Relaxed point defects in Cu4TiTe4 (I-42m)

Each is one defect in a periodic cell, named by the atoms that it adds and removes. Nearby atoms may have rearranged, and its site needn't be the most stable one. Unless it was free, the lattice is the bulk crystal's, which may come from another functional.

One Te vacancy (Cu24Te23Ti6, charge +2), relaxed in r2SCAN:
53
Lattice="2.9773 -8.9318 -6.0288 2.9773 8.9318 -6.0288 8.9318 -2.9773 6.0288" pbc="T T T"
Cu 5.522 -0.415 -9.494
Te 7.379 -4.541 -7.553
Te 10.472 -1.475 -7.577
Te 4.506 4.523 -7.574
Te 4.538 -1.467 -7.471
Cu 11.904 -3.011 -6.064
Cu 5.955 -3.053 -5.99
Ti 8.913 -3.025 -6.047
Cu 9.242 -0.303 -5.724
Cu 5.678 3.315 -5.705
Te 13.315 -1.452 -4.554
Te 4.496 7.378 -4.551
Te 7.373 -7.462 -4.499
Te 4.445 -4.552 -4.482
Te 10.474 -4.534 -4.535
Te 7.381 -1.468 -4.494
Te 4.512 1.439 -4.508
Te 10.474 1.508 -4.509
Te 7.47 4.562 -4.487
Cu 6.407 -5.52 -3.258
Cu 8.951 -8.935 -3.16
Cu 2.97 -2.954 -3.171
Cu 8.993 -2.959 -3.204
Cu 2.966 2.981 -3.192
Cu 8.911 2.968 -3.152
Cu 11.948 -0.04 -2.861
Cu 11.919 -5.958 -2.847
Cu 5.956 -0.006 -2.845
Cu 5.877 5.986 -2.847
Te 1.542 1.531 -1.55
Te 10.379 -7.5 -1.514
Te 4.411 -1.531 -1.521
Te 10.386 -1.537 -1.53
Te 7.488 1.526 -1.524
Te 10.38 4.411 -1.539
Te 7.571 -4.347 -1.43
Cu 11.915 -8.965 -0.024
Cu 8.966 -5.964 -0.004
Ti 11.894 -5.965 0.007
Ti 6.006 -5.878 0.006
Cu 11.907 -2.974 -0.003
Cu 5.962 -2.932 -0.008
Cu 2.949 -0.005 -0.026
Ti 5.96 0.001 -0.009
Cu 8.941 -0.002 -0.016
Ti 11.884 -0.003 -0.017
Cu 5.938 2.957 0.004
Cu 11.89 2.969 -0.023
Te 10.382 -4.409 1.515
Te 7.506 -1.513 1.51
Te 10.365 1.538 1.504
Cu 8.93 -2.987 3.159
Ti 8.94 -2.965 5.984

One Te vacancy (Cu24Te23Ti6, charge -2, atomic moments summing to 1.5 μB), loosely relaxed in r2SCAN:
53
Lattice="2.9773 -8.9318 -6.0288 2.9773 8.9318 -6.0288 8.9318 -2.9773 6.0288" pbc="T T T"
Cu 6.077 0.111 -9.149
Te 7.432 -4.478 -7.564
Te 4.567 -1.392 -7.584
Te 10.49 -1.38 -7.563
Te 4.594 4.513 -7.565
Cu 7.191 1.227 -7.252
Cu 3.017 -5.906 -6.081
Cu 5.971 -2.954 -6.053
Ti 3.006 -2.941 -6.071
Ti 8.962 -2.929 -6.061
Cu 3.007 0.03 -6.071
Cu 8.949 0.076 -6.075
Ti 8.833 2.878 -6.118
Ti 3.015 3.002 -6.073
Cu 6.046 2.988 -6.069
Cu 11.966 -2.909 -6.032
Cu 3.07 5.998 -6.032
Te 7.429 -1.393 -4.572
Te 4.573 1.474 -4.583
Te 7.432 -7.38 -4.547
Te 4.535 -4.481 -4.548
Te 10.489 -4.448 -4.539
Te 13.462 -1.398 -4.491
Te 10.535 1.482 -4.53
Te 7.439 4.575 -4.518
Te 4.568 7.497 -4.493
Cu 8.982 -8.899 -3.22
Cu 8.846 -3.015 -3.178
Cu 2.997 -2.928 -3.234
Cu 3.041 2.997 -3.219
Cu 9.001 3.041 -3.232
Cu 11.951 -5.909 -2.895
Cu 5.99 0.028 -2.891
Cu 11.938 0.039 -2.885
Cu 6.009 5.972 -2.876
Te 10.403 -7.441 -1.565
Te 7.388 -4.524 -1.647
Te 4.459 -1.513 -1.565
Te 10.399 -1.509 -1.554
Te 1.578 1.569 -1.568
Te 7.531 1.56 -1.559
Te 10.414 4.445 -1.521
Cu 8.916 -5.894 -0.074
Cu 6.011 -2.999 -0.078
Cu 3.025 0.034 -0.051
Ti 0.042 0.038 -0.031
Ti 5.98 0.023 -0.044
Cu 8.965 0.026 -0.029
Cu 5.994 2.999 -0.02
Te 10.384 -4.379 1.454
Te 7.512 -1.524 1.457
Te 10.43 1.563 1.485
Cu 8.963 -2.953 3.139

One Te vacancy (Cu24Te23Ti6, charge +1, atomic moments summing to 0.8 μB), loosely relaxed in r2SCAN:
53
Lattice="2.9773 -8.9318 -6.0288 2.9773 8.9318 -6.0288 8.9318 -2.9773 6.0288" pbc="T T T"
Cu 5.524 -0.41 -9.491
Te 7.372 -4.542 -7.55
Te 10.471 -1.473 -7.576
Te 4.512 4.515 -7.569
Te 4.533 -1.465 -7.474
Ti 8.909 -3.018 -6.053
Cu 11.903 -3.008 -6.065
Cu 5.952 -3.052 -5.991
Cu 9.264 -0.305 -5.706
Cu 5.687 3.308 -5.703
Te 13.317 -1.452 -4.553
Te 7.374 -7.46 -4.513
Te 4.436 -4.547 -4.493
Te 10.473 -4.529 -4.539
Te 7.378 -1.463 -4.507
Te 4.509 1.437 -4.508
Te 10.506 1.479 -4.478
Te 7.438 4.581 -4.459
Te 4.497 7.381 -4.545
Cu 6.398 -5.52 -3.273
Cu 8.944 -8.933 -3.166
Cu 2.964 -2.955 -3.171
Cu 8.972 -2.963 -3.214
Cu 2.966 2.979 -3.193
Cu 8.908 2.961 -3.145
Cu 11.919 -5.957 -2.85
Cu 11.938 -0.034 -2.86
Cu 5.954 -0.011 -2.849
Cu 5.89 5.964 -2.846
Te 1.54 1.528 -1.551
Te 10.374 -7.495 -1.518
Te 7.581 -4.329 -1.474
Te 4.412 -1.536 -1.523
Te 10.382 -1.541 -1.53
Te 7.485 1.521 -1.526
Te 10.382 4.408 -1.533
Cu 11.91 -8.965 -0.031
Cu 8.968 -5.961 -0.01
Ti 11.889 -5.965 0.003
Cu 11.902 -2.974 0.001
Cu 5.959 -2.926 -0.007
Cu 2.952 -0.009 -0.029
Ti 5.958 -0.002 -0.013
Cu 8.937 -0.005 -0.013
Ti 11.891 -0.01 -0.022
Cu 5.942 2.959 0.001
Cu 11.902 2.966 -0.019
Ti 6.05 -5.837 0.062
Te 10.38 -4.413 1.511
Te 7.501 -1.514 1.512
Te 10.368 1.535 1.5
Cu 8.928 -2.99 3.159
Ti 8.938 -2.968 5.985

One Te vacancy (Cu24Te23Ti6, charge -1, atomic moments summing to 0.8 μB), loosely relaxed in r2SCAN:
53
Lattice="2.9773 -8.9318 -6.0288 2.9773 8.9318 -6.0288 8.9318 -2.9773 6.0288" pbc="T T T"
Cu 5.949 -0.018 -9.237
Te 10.49 -1.388 -7.577
Te 4.581 4.518 -7.582
Te 7.437 -4.486 -7.549
Te 4.595 -1.365 -7.547
Cu 7.129 1.159 -7.202
Ti 8.812 2.863 -6.156
Cu 3.026 -5.895 -6.081
Ti 3.016 -2.917 -6.067
Ti 8.967 -2.935 -6.053
Cu 3.003 0.054 -6.062
Cu 8.963 0.062 -6.08
Ti 3.01 3.003 -6.071
Cu 6.031 3.002 -6.089
Cu 6 -2.948 -6.038
Cu 11.954 -2.914 -6.042
Cu 3.051 5.989 -6.046
Te 4.526 -4.457 -4.553
Te 4.571 1.487 -4.576
Te 7.45 -7.381 -4.536
Te 10.503 -4.452 -4.529
Te 7.448 -1.394 -4.548
Te 13.434 -1.387 -4.519
Te 10.525 1.488 -4.55
Te 7.435 4.563 -4.538
Te 4.571 7.463 -4.523
Cu 9.003 -8.903 -3.213
Cu 8.868 -3.022 -3.16
Cu 2.997 -2.91 -3.224
Cu 3.048 3.014 -3.208
Cu 8.998 3.043 -3.245
Cu 11.989 -5.885 -2.878
Cu 5.992 0.037 -2.888
Cu 11.918 0.051 -2.889
Cu 6.013 5.949 -2.872
Te 10.427 -7.422 -1.568
Te 7.376 -4.538 -1.632
Te 4.462 -1.504 -1.561
Te 10.395 -1.503 -1.553
Te 1.584 1.569 -1.559
Te 7.539 1.569 -1.559
Te 10.425 4.465 -1.518
Cu 8.928 -5.899 -0.077
Cu 6.005 -2.996 -0.073
Cu 3.035 0.043 -0.037
Ti 5.991 0.027 -0.042
Cu 8.965 0.032 -0.027
Ti 0.062 0.057 -0.028
Cu 6.009 2.997 -0.011
Te 10.384 -4.376 1.453
Te 7.52 -1.526 1.454
Te 10.43 1.565 1.49
Cu 8.967 -2.94 3.141

One Te vacancy (Cu24Te23Ti6, charge -3, atomic moments summing to 0.8 μB), relaxed in r2SCAN:
53
Lattice="2.9773 -8.9318 -6.0288 2.9773 8.9318 -6.0288 8.9318 -2.9773 6.0288" pbc="T T T"
Cu 6.091 0.101 -9.15
Te 7.427 -4.488 -7.551
Te 4.59 -1.367 -7.565
Te 10.495 -1.401 -7.565
Te 4.578 4.515 -7.574
Cu 7.179 1.207 -7.246
Cu 3.02 -5.907 -6.075
Ti 3.012 -2.931 -6.062
Cu 3.015 0.046 -6.063
Cu 8.978 0.115 -6.139
Ti 8.761 2.816 -6.11
Cu 6.09 3.016 -6.149
Cu 3.04 6 -6.053
Cu 5.982 -2.946 -6.04
Ti 8.979 -2.944 -6.05
Cu 11.971 -2.917 -6.03
Te 7.462 -1.362 -4.594
Te 4.608 1.509 -4.622
Te 7.434 -7.393 -4.547
Te 4.538 -4.478 -4.542
Te 10.498 -4.462 -4.518
Te 13.464 -1.4 -4.482
Te 10.546 1.496 -4.52
Te 7.46 4.583 -4.506
Te 4.565 7.474 -4.498
Cu 8.982 -8.904 -3.211
Cu 8.82 -3.031 -3.176
Cu 2.986 -2.931 -3.227
Cu 3.043 2.99 -3.233
Cu 9.015 3.048 -3.228
Cu 11.973 -5.893 -2.861
Cu 5.987 0.035 -2.909
Cu 11.919 0.024 -2.877
Cu 6.003 5.95 -2.872
Te 10.408 -7.438 -1.559
Te 7.348 -4.559 -1.631
Te 4.468 -1.511 -1.572
Te 1.585 1.571 -1.565
Te 7.527 1.559 -1.562
Te 10.383 -1.515 -1.545
Te 10.404 4.452 -1.542
Cu 8.917 -5.888 -0.066
Cu 6.011 -2.997 -0.072
Cu 3.023 0.02 -0.052
Ti 0.037 0.029 -0.031
Ti 5.981 0.023 -0.047
Cu 8.952 0.032 -0.022
Ti 11.922 0.052 -0.036
Cu 5.999 2.991 -0.011
Te 10.385 -4.366 1.457
Te 7.508 -1.52 1.459
Te 10.406 1.574 1.502
Cu 8.961 -2.944 3.138

One Cu vacancy (Cu23Te24Ti6, charge -1), relaxed in r2SCAN:
53
Lattice="2.9773 -8.9318 -6.0288 2.9773 8.9318 -6.0288 8.9318 -2.9773 6.0288" pbc="T T T"
Ti 5.952 0.005 -12.036
Te 10.464 -1.452 -7.562
Te 4.52 4.493 -7.559
Te 7.397 -4.512 -7.542
Te 4.517 -1.45 -7.544
Te 7.403 1.441 -7.543
Ti 2.98 -2.976 -6.03
Cu 5.948 -2.978 -6.031
Ti 8.938 -2.974 -6.04
Cu 11.928 -2.956 -6.036
Cu 2.987 -0.007 -6.032
Cu 8.935 0 -6.04
Ti 2.981 2.986 -6.037
Cu 5.965 2.968 -6.036
Ti 8.926 2.977 -6.027
Cu 3.011 5.963 -6.041
Te 7.393 -7.405 -4.524
Te 4.508 -4.512 -4.518
Te 10.473 -4.501 -4.521
Te 13.396 -1.488 -4.49
Te 7.401 -1.446 -4.519
Te 10.464 1.444 -4.513
Te 4.51 1.452 -4.515
Te 7.384 4.52 -4.506
Te 4.464 7.447 -4.504
Cu 8.93 -8.919 -3.174
Cu 2.974 -2.974 -3.175
Cu 8.929 -2.973 -3.177
Cu 2.968 2.982 -3.175
Cu 8.931 2.993 -3.178
Cu 5.963 -0.012 -2.853
Cu 11.945 -0.046 -2.875
Cu 5.89 6.001 -2.876
Cu 5.952 -5.964 -2.85
Cu 11.918 -5.957 -2.846
Te 10.374 -7.487 -1.517
Te 7.493 -4.427 -1.522
Te 4.426 -1.539 -1.518
Te 10.38 -1.536 -1.514
Te 1.535 1.533 -1.521
Te 7.496 1.529 -1.522
Te 10.377 4.416 -1.514
Cu 11.89 -8.949 0.004
Cu 8.93 -5.959 0.001
Cu 5.956 -2.985 0
Cu 2.961 -0.027 -0.007
Ti 5.953 0.003 -0.007
Cu 8.938 -0.003 -0.001
Cu 5.961 2.975 0.001
Te 10.375 -4.418 1.517
Te 7.484 -1.526 1.508
Te 10.385 1.542 1.504
Cu 8.932 -2.982 3.185

One Ti vacancy (Cu24Te24Ti5, charge -4), relaxed in r2SCAN:
53
Lattice="2.9773 -8.9318 -6.0288 2.9773 8.9318 -6.0288 8.9318 -2.9773 6.0288" pbc="T T T"
Cu 5.969 0.008 -9.303
Te 7.408 -4.504 -7.561
Te 10.466 -1.476 -7.56
Te 4.524 -1.44 -7.565
Te 4.508 4.501 -7.555
Te 7.394 1.43 -7.55
Cu 8.934 -5.956 -6.025
Cu 5.952 -2.989 -6.038
Ti 8.949 -2.99 -6.049
Cu 11.916 -2.981 -6.032
Cu 2.983 -0.005 -6.031
Cu 8.956 -0.004 -6.046
Ti 2.981 3.008 -6.033
Cu 5.956 2.975 -6.038
Ti 8.915 2.959 -6.011
Te 13.365 -1.452 -4.559
Te 4.504 7.406 -4.566
Te 7.393 -7.407 -4.52
Te 4.497 -4.506 -4.522
Te 10.477 -4.504 -4.518
Te 7.402 -1.444 -4.527
Te 10.458 1.446 -4.505
Te 4.498 1.459 -4.509
Te 7.402 4.494 -4.506
Cu 8.922 -8.924 -3.168
Cu 2.971 -2.969 -3.172
Cu 8.932 -2.975 -3.178
Cu 2.843 2.862 -3.136
Cu 9.059 3.107 -3.131
Cu 5.951 -5.963 -2.852
Cu 11.918 -5.968 -2.854
Cu 12.049 -0.135 -2.88
Cu 5.954 -0.01 -2.851
Cu 5.83 6.071 -2.907
Te 10.385 -7.491 -1.508
Te 7.483 -4.425 -1.515
Te 4.412 -1.529 -1.507
Te 10.385 -1.529 -1.518
Te 1.523 1.531 -1.473
Te 7.498 1.53 -1.532
Te 10.396 4.438 -1.48
Cu 11.907 -8.936 0
Cu 8.931 -5.965 0.001
Ti 11.909 -5.938 -0.005
Cu 5.943 -2.978 0.005
Cu 2.969 0 0
Ti 5.956 0.003 -0.007
Cu 8.934 -0.003 0.005
Cu 11.912 2.969 -0.009
Te 10.369 -4.414 1.521
Te 7.481 -1.529 1.523
Te 10.387 1.53 1.514
Cu 8.936 -2.967 3.254

One Ti vacancy (Cu24Te24Ti5, charge -3, atomic moments summing to 0.8 μB), relaxed in r2SCAN:
53
Lattice="2.9773 -8.9318 -6.0288 2.9773 8.9318 -6.0288 8.9318 -2.9773 6.0288" pbc="T T T"
Cu 5.975 -0.007 -9.274
Te 7.409 -4.501 -7.57
Te 10.475 -1.467 -7.56
Te 4.52 -1.446 -7.561
Te 4.506 4.498 -7.566
Te 7.393 1.434 -7.548
Ti 8.944 -2.984 -6.051
Ti 2.977 -2.964 -6.03
Cu 5.957 -2.992 -6.038
Cu 11.916 -2.971 -6.025
Cu 2.98 -0.005 -6.03
Cu 8.955 0 -6.044
Ti 2.981 2.998 -6.033
Cu 5.952 2.978 -6.036
Ti 8.915 2.963 -6.02
Cu 2.985 5.951 -6.035
Te 13.39 -1.474 -4.558
Te 4.494 7.413 -4.578
Te 7.394 -7.406 -4.521
Te 4.499 -4.508 -4.521
Te 10.47 -4.501 -4.518
Te 7.401 -1.439 -4.529
Te 4.498 1.452 -4.512
Te 10.458 1.454 -4.494
Te 7.392 4.503 -4.512
Cu 8.927 -8.92 -3.175
Cu 2.975 -2.968 -3.174
Cu 8.928 -2.972 -3.18
Cu 2.842 2.847 -3.14
Cu 9.051 3.127 -3.135
Cu 5.954 -5.964 -2.853
Cu 11.916 -5.97 -2.855
Cu 12.036 -0.137 -2.889
Cu 5.849 6.076 -2.91
Cu 5.956 -0.008 -2.85
Te 10.383 -7.492 -1.506
Te 7.485 -4.425 -1.515
Te 4.411 -1.526 -1.51
Te 10.383 -1.532 -1.52
Te 1.517 1.531 -1.463
Te 7.498 1.534 -1.532
Te 10.4 4.436 -1.469
Cu 11.9 -8.938 0.006
Cu 8.927 -5.964 0.005
Cu 5.945 -2.98 0.003
Cu 2.971 -0.005 -0.001
Ti 5.959 0.002 -0.006
Cu 8.932 -0.001 0.001
Cu 5.958 2.978 0
Te 10.368 -4.414 1.527
Te 7.485 -1.534 1.521
Te 10.388 1.52 1.516
Cu 8.934 -2.97 3.251

One interstitial Te atom (Cu24Te25Ti6, charge -2), loosely relaxed in r2SCAN:
55
Lattice="2.9773 -8.9318 -6.0288 2.9773 8.9318 -6.0288 8.9318 -2.9773 6.0288" pbc="T T T"
Cu 5.921 -0.032 -9.159
Te 4.352 -1.553 -7.715
Te 10.448 -1.436 -7.58
Te 7.423 1.483 -7.631
Te 4.531 4.508 -7.582
Te 7.384 -4.521 -7.48
Cu 5.842 -2.966 -6.152
Cu 8.905 0.047 -6.092
Cu 5.974 2.94 -6.076
Cu 3.021 -6.008 -5.993
Ti 14.85 -3.025 -5.991
Ti 8.843 -2.858 -6.04
Cu 11.879 -2.907 -5.988
Ti 3.091 2.893 -6.032
Cu 3.054 5.915 -5.976
Cu 8.893 -5.725 -5.793
Te 4.552 1.149 -4.794
Te 7.205 -1.334 -4.695
Te 7.394 4.537 -4.575
Te 7.37 -7.434 -4.518
Te 4.516 -4.486 -4.535
Te 13.361 -1.432 -4.467
Te 10.416 1.456 -4.531
Te 4.518 7.413 -4.465
Te 10.288 -3.998 -4.255
Te 2.057 4.322 -4.163
Cu 8.902 -8.967 -3.196
Cu 3.056 -2.903 -3.163
Cu 8.914 2.994 -3.182
Cu 8.6 -2.598 -3.054
Cu 3.386 2.523 -3.033
Cu 11.796 -6.228 -2.871
Cu 6.001 -5.92 -2.908
Cu 5.768 -0.225 -2.896
Cu 11.843 0.051 -2.847
Cu 5.957 5.897 -2.848
Te 6.975 1.73 -2.131
Te 7.492 -4.399 -1.525
Te 10.241 -1.401 -1.49
Te 1.536 1.445 -1.497
Te 10.296 -7.603 -1.401
Te 4.388 -1.573 -1.399
Te 10.305 4.333 -1.392
Cu 11.747 -3.064 -0.202
Cu 8.898 -5.951 0.009
Ti 11.842 -6.002 -0.009
Ti 5.944 -5.926 -0.032
Cu 5.988 -2.949 -0.002
Ti 6.323 0.261 0.011
Cu 2.969 -0.022 0.05
Cu 9.268 -0.193 0.504
Te 8.193 2.072 0.754
Te 10.36 -4.435 1.518
Te 7.462 -1.666 1.638
Cu 8.898 -3.1 3.268

One interstitial Te atom (Cu24Te25Ti6, charge -1, atomic moments summing to 0.8 μB), relaxed in r2SCAN:
55
Lattice="2.9773 -8.9318 -6.0288 2.9773 8.9318 -6.0288 8.9318 -2.9773 6.0288" pbc="T T T"
Cu 5.924 -0.034 -9.162
Te 4.351 -1.545 -7.705
Te 10.444 -1.426 -7.58
Te 7.423 1.484 -7.632
Te 4.535 4.52 -7.598
Te 7.355 -4.491 -7.516
Cu 5.843 -2.942 -6.13
Ti 8.816 -2.835 -6.06
Cu 8.908 0.057 -6.088
Ti 3.084 2.911 -6.068
Cu 5.981 2.962 -6.096
Cu 3.03 -6.008 -5.977
Cu 8.927 -5.787 -5.961
Ti 14.858 -3.013 -5.986
Cu 11.877 -2.907 -6.004
Cu 3.068 5.924 -5.987
Te 4.554 1.212 -4.779
Te 7.217 -1.315 -4.658
Te 7.383 4.528 -4.563
Te 7.404 -7.399 -4.519
Te 4.528 -4.481 -4.532
Te 13.356 -1.439 -4.468
Te 10.413 1.465 -4.522
Te 4.534 7.426 -4.476
Te 10.271 -4.069 -4.348
Cu 8.91 -8.943 -3.178
Cu 3.061 -2.904 -3.167
Cu 8.915 3.003 -3.172
Cu 8.624 -2.655 -3.082
Cu 3.315 2.547 -3.033
Cu 5.996 -5.914 -2.9
Cu 5.717 -0.149 -2.909
Cu 11.847 0.055 -2.86
Cu 5.961 5.912 -2.857
Cu 11.787 -6.244 -2.815
Te 6.995 1.745 -2.043
Te 7.497 -4.403 -1.517
Te 10.266 -1.439 -1.513
Te 1.541 1.446 -1.483
Te 10.284 -7.612 -1.357
Te 4.407 -1.569 -1.402
Te 10.314 4.339 -1.39
Cu 11.768 -3.056 -0.175
Ti 11.846 -5.995 0.002
Ti 5.942 -5.928 -0.03
Cu 8.9 -5.939 0.032
Cu 5.978 -2.964 0.009
Ti 6.236 0.17 0.016
Cu 3.023 -0.009 0.058
Cu 9.281 -0.298 0.515
Te 8.215 1.983 0.808
Te 10.367 -4.423 1.53
Te 7.431 -1.681 1.651
Te 10.961 1.378 1.836
Cu 8.905 -3.098 3.269

One interstitial Cu atom (Cu25Te24Ti6, charge +1), loosely relaxed in r2SCAN:
55
Lattice="2.9773 -8.9318 -6.0288 2.9773 8.9318 -6.0288 8.9318 -2.9773 6.0288" pbc="T T T"
Cu 5.95 0.01 -9.207
Te 10.468 -1.444 -7.566
Te 4.522 4.501 -7.558
Te 7.417 -4.529 -7.524
Te 4.523 -1.434 -7.535
Te 7.4 1.437 -7.547
Cu 11.927 -2.962 -6.059
Cu 2.997 5.962 -6.052
Cu 2.99 -5.964 -6.035
Ti 2.988 -2.962 -6.021
Cu 5.958 -2.988 -6.032
Ti 8.933 -2.956 -6.044
Cu 8.944 0.001 -6.037
Ti 2.987 2.984 -6.038
Cu 5.957 2.967 -6.038
Te 7.358 -7.418 -4.534
Te 4.51 -4.511 -4.522
Te 10.491 -4.456 -4.502
Te 7.399 -1.436 -4.528
Te 13.351 -1.439 -4.521
Te 10.466 1.446 -4.518
Te 4.508 1.453 -4.521
Te 7.389 4.506 -4.523
Te 4.504 7.398 -4.515
Cu 8.937 -8.916 -3.2
Cu 2.969 -2.982 -3.183
Cu 8.909 -2.962 -3.167
Cu 2.979 2.97 -3.159
Cu 8.94 2.997 -3.184
Cu 5.953 -5.961 -2.852
Cu 5.928 -0.028 -2.883
Cu 11.905 -0.007 -2.851
Cu 5.958 5.937 -2.857
Cu 11.919 -5.927 -2.832
Te 7.475 1.518 -1.566
Te 10.368 -7.492 -1.504
Te 7.489 -4.428 -1.529
Te 4.411 -1.548 -1.529
Te 10.353 -1.515 -1.495
Te 1.533 1.522 -1.53
Te 10.377 4.415 -1.522
Ti 5.952 -5.957 -0.005
Cu 8.922 -5.951 0.001
Cu 5.93 -3.003 -0.03
Cu 11.9 -2.974 0.003
Cu 2.954 -0.038 -0.032
Ti 5.937 -0.009 -0.025
Cu 8.897 0.037 0.028
Cu 5.989 2.945 0.028
Te 10.37 -4.424 1.511
Te 7.467 -1.563 1.495
Te 10.413 1.569 1.54
Cu 7.572 1.635 1.594
Cu 8.936 -2.993 3.172
Ti 8.928 -2.976 6.026

One interstitial Ti atom (Cu24Te24Ti7, charge +4), relaxed in r2SCAN:
55
Lattice="2.9773 -8.9318 -6.0288 2.9773 8.9318 -6.0288 8.9318 -2.9773 6.0288" pbc="T T T"
Cu 5.968 0.048 -9.22
Te 10.468 -1.435 -7.569
Te 7.4 1.459 -7.561
Te 4.534 4.53 -7.558
Te 7.392 -4.515 -7.548
Te 4.55 -1.412 -7.53
Cu 11.945 -2.964 -6.093
Ti 8.896 -2.912 -6.078
Ti 3.054 2.959 -6.074
Cu 2.992 -5.973 -6.047
Cu 5.964 -2.985 -6.022
Ti 3.019 -2.936 -6.006
Cu 2.98 0.023 -6.032
Cu 8.944 0.027 -6.049
Cu 5.977 2.995 -6.045
Te 10.503 1.461 -4.552
Te 7.399 -7.391 -4.533
Te 4.507 -4.513 -4.528
Te 10.495 -4.476 -4.535
Te 7.414 -1.419 -4.526
Te 13.334 -1.423 -4.534
Te 4.537 1.464 -4.519
Te 7.407 4.525 -4.526
Te 4.505 7.401 -4.513
Cu 2.966 -2.995 -3.187
Cu 8.919 -2.974 -3.188
Cu 2.969 2.964 -3.185
Cu 8.991 3.019 -3.218
Cu 8.885 -8.97 -3.139
Cu 11.994 -5.904 -2.851
Cu 5.956 -0.011 -2.882
Cu 11.914 0.034 -2.868
Cu 5.969 5.93 -2.865
Cu 5.953 -5.916 -2.838
Te 10.4 -7.466 -1.566
Te 4.422 -1.553 -1.556
Te 10.394 4.439 -1.556
Te 7.51 -4.391 -1.533
Te 10.388 -1.52 -1.536
Te 1.559 1.54 -1.528
Te 7.522 1.554 -1.534
Ti 5.909 -0.051 -0.074
Cu 11.932 3.018 -0.055
Ti 11.909 -11.89 -0.006
Ti 5.965 -5.944 -0.02
Cu 8.94 -5.919 -0.031
Cu 5.948 -2.994 -0.024
Cu 2.959 -0.046 -0.04
Cu 8.962 -0.002 -0.031
Cu 5.956 2.995 -0.027
Te 10.395 -4.411 1.499
Te 7.508 -1.51 1.505
Te 10.411 1.562 1.498
Ti 7.518 1.564 1.554
Cu 8.992 -2.991 3.166

One interstitial Ti atom (Cu24Te24Ti7, charge +2), loosely relaxed in r2SCAN:
55
Lattice="2.9773 -8.9318 -6.0288 2.9773 8.9318 -6.0288 8.9318 -2.9773 6.0288" pbc="T T T"
Cu 5.97 0.037 -9.209
Te 4.534 -1.436 -7.563
Te 10.487 -1.407 -7.551
Te 4.565 4.585 -7.604
Te 7.426 -4.461 -7.541
Te 7.386 1.457 -7.534
Ti 3.013 -3.004 -6.062
Cu 2.996 -0.063 -6.066
Cu 5.947 3.011 -6.053
Ti 3.054 3.091 -6.099
Cu 3.003 5.972 -6.054
Cu 8.925 -5.929 -6.015
Cu 5.968 -2.956 -6.022
Ti 14.861 -2.976 -6.003
Ti 8.957 -2.93 -6.031
Cu 11.911 -2.946 -6.035
Cu 8.939 0.019 -6.037
Te 7.378 -7.381 -4.518
Te 4.53 -4.498 -4.53
Te 10.47 -4.481 -4.523
Te 7.41 -1.419 -4.513
Te 13.348 -1.418 -4.503
Te 4.46 1.444 -4.5
Te 10.459 1.464 -4.506
Te 7.386 4.536 -4.522
Te 4.507 7.413 -4.517
Cu 8.927 -8.88 -3.173
Cu 8.916 -2.977 -3.18
Cu 3.027 -2.943 -3.188
Cu 8.934 3.022 -3.185
Cu 3.052 3.081 -3.093
Cu 5.943 -5.954 -2.854
Cu 5.983 -0.019 -2.863
Cu 5.98 5.996 -2.856
Cu 11.863 -5.899 -2.845
Cu 11.923 0.03 -2.839
Te 10.37 -7.476 -1.519
Te 7.487 -4.421 -1.542
Te 4.429 -1.518 -1.526
Te 10.357 -1.529 -1.474
Te 1.557 1.568 -1.497
Te 7.474 1.577 -1.543
Te 10.38 4.445 -1.514
Cu 11.894 -8.919 0.009
Cu 8.896 -5.96 -0.032
Ti 5.947 -5.937 0
Cu 5.955 -2.988 -0.035
Cu 2.979 -0.014 -0.004
Cu 8.855 0.046 -0.038
Ti 5.915 0.059 -0.036
Te 10.358 -4.459 1.503
Te 7.438 -1.521 1.509
Ti 10.442 -1.452 1.458
Te 10.341 1.517 1.546
Cu 8.949 -2.95 3.175

One interstitial Ti atom (Cu24Te24Ti7, charge +3, atomic moments summing to 0.9 μB), relaxed in r2SCAN:
55
Lattice="2.9773 -8.9318 -6.0288 2.9773 8.9318 -6.0288 8.9318 -2.9773 6.0288" pbc="T T T"
Cu 5.964 0.033 -9.217
Te 7.387 -4.499 -7.559
Te 10.461 -1.438 -7.565
Te 7.408 1.455 -7.561
Te 4.536 4.516 -7.562
Te 4.541 -1.421 -7.538
Ti 8.902 -2.921 -6.07
Cu 11.95 -2.95 -6.093
Ti 3.038 2.966 -6.072
Cu 3.01 5.998 -6.09
Ti 2.983 -8.914 -6.037
Cu 2.999 -5.963 -6.046
Cu 5.96 -2.978 -6.026
Ti 3.013 -2.941 -6.019
Cu 2.982 0.011 -6.033
Cu 8.943 0.023 -6.044
Cu 5.981 2.989 -6.045
Te 7.425 -7.364 -4.525
Te 4.514 -4.514 -4.534
Te 10.502 -4.445 -4.533
Te 7.41 -1.42 -4.526
Te 13.351 -1.428 -4.532
Te 4.538 1.46 -4.524
Te 10.496 1.455 -4.542
Te 7.412 4.521 -4.522
Te 4.515 7.408 -4.516
Cu 2.968 -2.994 -3.196
Cu 8.915 -2.966 -3.18
Cu 2.973 2.958 -3.185
Cu 8.994 3.02 -3.211
Cu 8.872 -8.98 -3.143
Cu 5.953 -0.014 -2.872
Cu 11.92 0.021 -2.872
Cu 5.97 5.935 -2.871
Cu 5.946 -5.911 -2.841
Cu 11.951 -5.912 -2.843
Te 4.404 -1.562 -1.564
Te 10.395 4.444 -1.554
Te 10.378 -7.485 -1.534
Te 7.507 -4.393 -1.529
Te 10.393 -1.526 -1.535
Te 1.566 1.54 -1.524
Te 7.522 1.55 -1.525
Ti 5.897 -0.062 -0.077
Ti 5.967 -5.948 -0.017
Cu 8.937 -5.923 -0.025
Cu 5.951 -2.981 -0.021
Cu 2.977 -0.031 -0.028
Cu 8.985 -0.005 -0.031
Cu 5.959 3.034 -0.046
Te 10.386 -4.416 1.495
Te 7.516 -1.501 1.515
Ti 7.484 1.541 1.5
Te 10.43 1.575 1.505
Cu 8.998 -2.993 3.169
